Relaxed structures: P42/mnm MoO2(100) on R-3m As(0001)

8 cells of MoO2(100) on 9 of As(0001), with [01-1] along [1-210]; the film is strained by +4.4% and −0.4% in the plane and −2.4% along its normal. The learned potential PET-MAD placed the film on the substrate, for up to three pairs of terminations. DFT then relaxed up to 6 Å on each side of the interface, with the rest of the substrate held and the rest of the film rigid, and the same atoms of each slab alone.

The interface (72 As, 40 Mo and 80 O atoms), relaxed in r2SCAN+rVV10:
192
Lattice="11.296 0 0 -5.648 9.7827 0 0 0 40.32" pbc="T T F"
As 0.005 0.003 6.619
As 3.77 0.003 6.619
As 7.535 0.003 6.619
As -1.878 3.264 6.619
As 1.887 3.264 6.619
As 5.653 3.264 6.619
As -3.761 6.525 6.619
As 0.005 6.525 6.619
As 3.77 6.525 6.619
As 1.887 1.09 7.912
As 5.652 1.09 7.912
As 9.418 1.09 7.912
As 0.004 4.351 7.912
As 3.769 4.351 7.912
As 7.535 4.351 7.912
As -1.879 7.612 7.912
As 1.887 7.612 7.912
As 5.652 7.612 7.912
As 0.001 2.174 10.211
As 3.766 2.174 10.211
As 7.531 2.174 10.211
As -1.882 5.435 10.211
As 1.883 5.435 10.211
As 5.649 5.435 10.211
As -3.765 8.696 10.211
As 0.001 8.696 10.211
As 3.766 8.696 10.211
As 0 0 11.491
As 3.765 0 11.491
As 7.531 0 11.491
As -1.883 3.261 11.491
As 1.883 3.261 11.491
As 5.648 3.261 11.491
As -3.765 6.522 11.491
As 0 6.522 11.491
As 3.765 6.522 11.491
As 1.883 1.087 13.782
As 5.648 1.087 13.782
As 9.413 1.087 13.782
As 0 4.348 13.782
As 3.765 4.348 13.782
As 7.531 4.348 13.782
As -1.883 7.609 13.782
As 1.883 7.609 13.782
As 5.648 7.609 13.782
As 0.002 2.17 15.056
As 3.765 2.173 15.06
As 7.533 2.176 15.066
As -1.881 5.43 15.059
As 1.882 5.433 15.06
As 5.651 5.438 15.067
As -3.765 8.692 15.059
As 0.001 8.695 15.06
As 3.768 8.698 15.066
As 11.247 0.006 17.312
As 9.36 3.278 17.323
As 7.473 6.529 17.288
As 3.745 0.034 17.438
As 1.865 3.294 17.401
As 7.481 0.012 17.519
As 5.6 3.272 17.521
As 3.714 6.538 17.532
As -0.019 6.553 17.452
As 1.798 1.102 18.655
As 9.43 1.132 18.678
As -0.064 4.331 18.662
As 7.538 4.411 18.683
As -1.984 7.598 18.658
As 5.676 7.647 18.683
As 5.596 1.096 18.828
As 3.7 4.349 18.814
As 1.827 7.628 18.838
O 8.439 0.621 21.325
O 7.105 3.027 21.317
O 1.492 3.056 21.324
O 5.677 5.546 21.305
O 4.27 7.936 21.323
O 2.927 0.674 21.356
O 0.088 5.607 21.359
O -1.207 8.021 21.412
Mo 0.458 4.12 22.605
Mo 6.084 4.117 22.59
Mo -2.365 9.031 22.63
Mo 3.246 9.001 22.606
Mo 1.966 1.744 22.67
Mo 7.588 1.723 22.668
Mo -0.83 6.631 22.7
Mo 4.781 6.618 22.655
O -1.283 4.802 23.336
O 4.359 4.813 23.349
O -2.639 7.159 23.328
O -4.125 9.716 23.332
O 0.184 2.275 23.353
O 5.823 2.273 23.367
O 3.009 7.158 23.37
O 1.523 9.701 23.376
O 7.236 4.775 23.848
O 3.155 2.426 23.943
O 8.797 2.416 23.917
O 1.593 4.778 23.875
O 5.978 7.313 23.913
O -1.244 9.668 23.908
O 4.406 9.669 23.852
O 0.34 7.312 23.972
Mo -0.863 1.544 24.968
Mo 4.789 1.554 24.99
Mo -2.437 4.272 24.968
Mo 3.217 4.274 24.983
Mo -3.684 6.435 24.963
Mo 1.972 6.434 24.989
Mo -5.263 9.166 24.967
Mo 0.393 9.171 25
O -0.767 3.42 25.888
O 4.885 3.423 25.899
O -3.588 8.312 25.881
O 2.062 8.312 25.904
O 0.739 1.028 26.005
O 6.386 1.034 26.021
O -2.084 5.921 26.003
O 3.569 5.917 26.017
O 3.538 0.982 26.336
O 9.182 0.978 26.322
O 2.099 3.476 26.331
O 7.744 3.475 26.321
O 0.716 5.87 26.334
O 6.361 5.868 26.318
O -0.723 8.367 26.34
O 4.919 8.366 26.321
Mo 1.915 1.707 27.372
Mo 7.564 1.707 27.372
Mo 0.503 4.152 27.372
Mo 6.151 4.152 27.372
Mo -0.909 6.598 27.372
Mo 4.739 6.598 27.372
Mo -2.321 9.044 27.372
Mo 3.327 9.044 27.372
O 0.336 2.426 28.453
O 5.984 2.426 28.453
O -1.076 4.871 28.453
O 4.572 4.871 28.453
O -2.488 7.317 28.453
O 3.16 7.317 28.453
O -3.9 9.763 28.453
O 1.748 9.763 28.453
O 3.149 2.42 28.735
O 8.797 2.42 28.735
O 1.737 4.866 28.735
O 7.385 4.866 28.735
O 0.325 7.311 28.735
O 5.973 7.311 28.735
O -1.087 9.757 28.735
O 4.561 9.757 28.735
Mo -0.896 1.714 29.735
Mo 4.752 1.714 29.735
Mo -2.308 4.16 29.735
Mo 3.34 4.16 29.735
Mo -3.72 6.606 29.735
Mo 1.928 6.606 29.735
Mo -5.132 9.052 29.735
Mo 0.516 9.052 29.735
O 0.675 0.99 30.89
O 6.324 0.99 30.89
O -0.737 3.436 30.89
O 4.912 3.436 30.89
O -2.149 5.882 30.89
O 3.499 5.882 30.89
O -3.561 8.327 30.89
O 2.087 8.327 30.89
O 3.563 1.024 31.227
O 9.211 1.024 31.227
O 2.151 3.47 31.227
O 7.799 3.47 31.227
O 0.739 5.916 31.227
O 6.387 5.916 31.227
O -0.673 8.361 31.227
O 4.975 8.361 31.227
Mo 1.889 1.687 32.109
Mo 7.537 1.687 32.109
Mo 0.477 4.133 32.109
Mo 6.125 4.133 32.109
Mo -0.935 6.578 32.109
Mo 4.713 6.578 32.109
Mo -2.347 9.024 32.109
Mo 3.301 9.024 32.109
O 2.46 0.389 33.397
O 8.108 0.389 33.397
O 1.048 2.835 33.397
O 6.696 2.835 33.397
O -0.364 5.28 33.397
O 5.284 5.28 33.397
O -1.776 7.726 33.397
O 3.872 7.726 33.397

The strained slab of P42/mnm MoO2(100) alone (40 Mo and 80 O atoms), relaxed in r2SCAN+rVV10:
120
Lattice="11.296 0 0 -5.648 9.7827 0 0 0 25.6" pbc="T T F"
O 2.834 0.634 6.84
O 8.478 0.631 6.838
O 0.01 5.524 6.84
O 5.654 5.524 6.838
O -1.356 7.928 6.85
O 1.473 3.039 6.853
O 7.12 3.04 6.852
O 4.299 7.932 6.853
Mo 0.393 4.083 8.089
Mo 6.041 4.083 8.089
Mo -2.43 8.973 8.089
Mo 3.217 8.975 8.089
Mo 1.918 1.693 8.156
Mo 7.565 1.694 8.156
Mo -0.908 6.586 8.156
Mo 4.742 6.584 8.156
O 0.131 2.231 8.838
O 5.78 2.231 8.84
O -1.346 4.773 8.835
O 4.302 4.771 8.834
O -2.693 7.122 8.84
O 2.956 7.123 8.839
O -4.169 9.662 8.834
O 1.478 9.663 8.834
O 3.109 2.383 9.431
O 8.758 2.384 9.43
O 1.533 4.735 9.362
O 7.181 4.735 9.362
O 0.285 7.275 9.43
O 5.933 7.274 9.431
O -1.29 9.627 9.362
O 4.357 9.627 9.362
Mo 4.745 1.509 10.459
Mo 10.394 1.509 10.459
Mo 3.169 4.239 10.46
Mo 8.818 4.239 10.46
Mo 1.921 6.401 10.459
Mo 7.569 6.4 10.46
Mo 0.345 9.13 10.46
Mo 5.993 9.13 10.46
O -0.805 3.383 11.38
O 4.843 3.383 11.381
O -3.629 8.274 11.381
O 2.019 8.274 11.381
O 0.697 0.992 11.495
O 6.345 0.992 11.495
O -2.128 5.883 11.495
O 3.52 5.884 11.495
O 3.494 0.94 11.811
O 9.143 0.941 11.81
O 2.053 3.438 11.811
O 7.701 3.438 11.811
O 0.67 5.832 11.81
O 6.318 5.832 11.811
O -0.771 8.329 11.811
O 4.877 8.329 11.811
Mo 1.871 1.669 12.854
Mo 7.519 1.669 12.854
Mo 0.459 4.114 12.854
Mo 6.107 4.114 12.854
Mo -0.953 6.56 12.854
Mo 4.695 6.56 12.854
Mo -2.365 9.006 12.854
Mo 3.283 9.006 12.854
O 0.291 2.388 13.935
O 5.939 2.388 13.935
O -1.121 4.833 13.935
O 4.527 4.833 13.935
O -2.533 7.279 13.935
O 3.115 7.279 13.935
O -3.945 9.725 13.935
O 1.703 9.725 13.935
O 3.105 2.382 14.217
O 8.753 2.382 14.217
O 1.693 4.828 14.217
O 7.341 4.828 14.217
O 0.281 7.273 14.217
O 5.929 7.273 14.217
O -1.131 9.719 14.217
O 4.517 9.719 14.217
Mo -0.94 1.677 15.217
Mo 4.708 1.677 15.217
Mo -2.352 4.122 15.217
Mo 3.296 4.122 15.217
Mo -3.764 6.568 15.217
Mo 1.884 6.568 15.217
Mo -5.176 9.014 15.217
Mo 0.472 9.014 15.217
O 0.631 0.952 16.372
O 6.279 0.952 16.372
O -0.781 3.398 16.372
O 4.867 3.398 16.372
O -2.193 5.844 16.372
O 3.455 5.844 16.372
O -3.605 8.289 16.372
O 2.043 8.289 16.372
O 3.518 0.986 16.709
O 9.166 0.986 16.709
O 2.106 3.432 16.709
O 7.754 3.432 16.709
O 0.694 5.878 16.709
O 6.342 5.878 16.709
O -0.718 8.323 16.709
O 4.93 8.323 16.709
Mo 1.844 1.649 17.592
Mo 7.492 1.649 17.592
Mo 0.432 4.095 17.592
Mo 6.08 4.095 17.592
Mo -0.98 6.54 17.592
Mo 4.668 6.54 17.592
Mo -2.392 8.986 17.592
Mo 3.256 8.986 17.592
O 2.415 0.351 18.879
O 8.063 0.351 18.879
O 1.003 2.797 18.879
O 6.651 2.797 18.879
O -0.409 5.242 18.879
O 5.239 5.242 18.879
O -1.821 7.688 18.879
O 3.827 7.688 18.879
